Relaxed surfaces of In2MoO6 (P321)

Miller indices refer to the conventional cell with roughly a = 8.9 Å, c = 4.8 Å. A slab's termination, or an adsorbate's site, needn't be the most stable one. Unless it was free, the lattice is the bulk crystal's, which may come from another functional.

A (10-10) slab (12 In, 6 Mo and 36 O atoms), relaxed in r2SCAN+rVV10:
54
Lattice="4.804 0 0 0 8.8619 0 0 0 30.5239" pbc="T T F"
O 3.788 0.121 7.085
O 1.398 7.769 7.585
O 1.759 1.732 8.104
Mo 2.597 0.113 8.262
In 0.354 6.916 9.089
O 3.25 7.374 9.386
In 2.63 2.916 9.576
O 3.857 4.547 9.727
O 3.57 1.102 9.778
O 1.232 5.561 10.428
O 1.124 8.422 10.394
O 1.052 2.883 10.872
In 0.054 1.004 11.435
Mo 4.793 4.417 11.369
In 2.449 7.122 11.363
O 3.66 2.98 11.936
O 3.789 5.744 12.247
O 3.515 8.603 12.488
O 1.028 4.567 12.979
O 1.308 1.27 13.176
O 1.351 7.424 13.278
In 2.378 3.086 13.607
Mo 2.413 8.809 14.035
In 0.01 6.046 14.278
O 3.49 1.453 14.569
O 3.451 4.474 14.888
O 3.519 7.583 15
O 1.285 3.152 15.524
O 1.353 0.043 15.636
O 1.314 5.884 15.955
In 4.794 1.615 16.246
Mo 2.391 4.378 16.489
In 2.426 7.517 16.917
O 3.453 2.993 17.245
O 3.496 5.701 17.348
O 3.776 0.136 17.545
O 1.289 4.172 18.036
O 1.015 1.313 18.277
O 1.144 7.411 18.588
In 4.75 5.435 19.089
In 2.355 2.691 19.161
Mo 0.011 8.848 19.155
O 3.752 7.314 19.652
O 3.573 1.13 20.096
O 3.68 3.991 20.129
O 1.234 5.533 20.746
O 0.947 0.116 20.797
In 2.174 7.347 20.947
O 1.554 2.943 21.138
In 4.45 2.486 21.435
Mo 2.207 4.544 22.262
O 3.045 6.162 22.42
O 3.406 3.338 22.939
O 1.016 4.552 23.439

A (10-10) slab (18 In, 9 Mo and 54 O atoms), relaxed in r2SCAN+rVV10 with the first 35 atoms held:
81
Lattice="4.804 0 0 0 8.8619 0 0 0 38.1985" pbc="T T F"
In 0 6.09 14.299
O 3.495 1.475 14.558
O 3.484 4.493 14.965
O 3.495 7.626 14.973
O 1.32 0.062 15.559
O 1.309 3.195 15.551
O 1.309 5.906 15.966
In 0 1.659 16.225
Mo 2.397 4.431 16.541
In 2.402 7.581 16.881
O 3.484 3.035 17.276
O 3.484 5.765 17.383
O 3.732 0.204 17.53
O 1.072 1.257 18.138
O 1.309 4.192 18.106
O 1.072 7.401 18.491
Mo 0 0 19.099
In 2.402 2.561 19.099
In 0 5.543 19.099
O 3.732 7.401 19.707
O 3.732 1.257 20.061
O 3.495 4.192 20.092
O 1.072 0.204 20.668
O 1.32 5.765 20.816
O 1.32 3.035 20.923
In 2.402 7.581 21.317
Mo 2.407 4.431 21.657
In 0 1.659 21.973
O 3.495 5.906 22.233
O 3.484 0.062 22.639
O 3.495 3.195 22.647
O 1.32 4.493 23.234
O 1.309 7.626 23.226
O 1.309 1.475 23.64
In 0 6.09 23.9
O 3.772 0.161 7.081
O 1.387 7.805 7.58
O 1.746 1.771 8.104
Mo 2.583 0.151 8.26
In 0.349 6.947 9.085
O 3.245 7.408 9.377
In 2.622 2.958 9.575
O 3.839 4.591 9.75
O 3.563 1.145 9.769
O 1.215 5.596 10.434
O 1.128 8.458 10.379
O 1.038 2.922 10.864
In 0.053 1.039 11.416
Mo 4.786 4.448 11.389
In 2.448 7.141 11.35
O 3.653 3.014 11.952
O 3.776 5.769 12.274
O 3.512 8.633 12.457
O 1.025 4.598 12.996
O 1.313 1.326 13.151
O 1.338 7.452 13.249
In 2.396 3.138 13.643
Mo 2.395 8.852 13.988
Mo 2.409 8.852 24.21
In 2.409 3.138 24.555
O 3.466 7.452 24.949
O 3.491 1.326 25.048
O 3.779 4.598 25.202
O 1.292 8.633 25.742
O 1.028 5.769 25.925
O 1.151 3.014 26.247
In 4.751 1.039 26.783
Mo 0.018 4.448 26.81
In 2.356 7.141 26.848
O 3.766 2.922 27.334
O 3.589 5.596 27.764
O 3.676 8.458 27.819
O 1.241 1.145 28.429
O 0.965 4.591 28.449
In 2.182 2.958 28.624
O 1.559 7.408 28.821
In 4.455 6.947 29.113
Mo 2.221 0.151 29.938
O 3.058 1.771 30.094
O 3.417 7.805 30.619
O 1.032 0.161 31.118
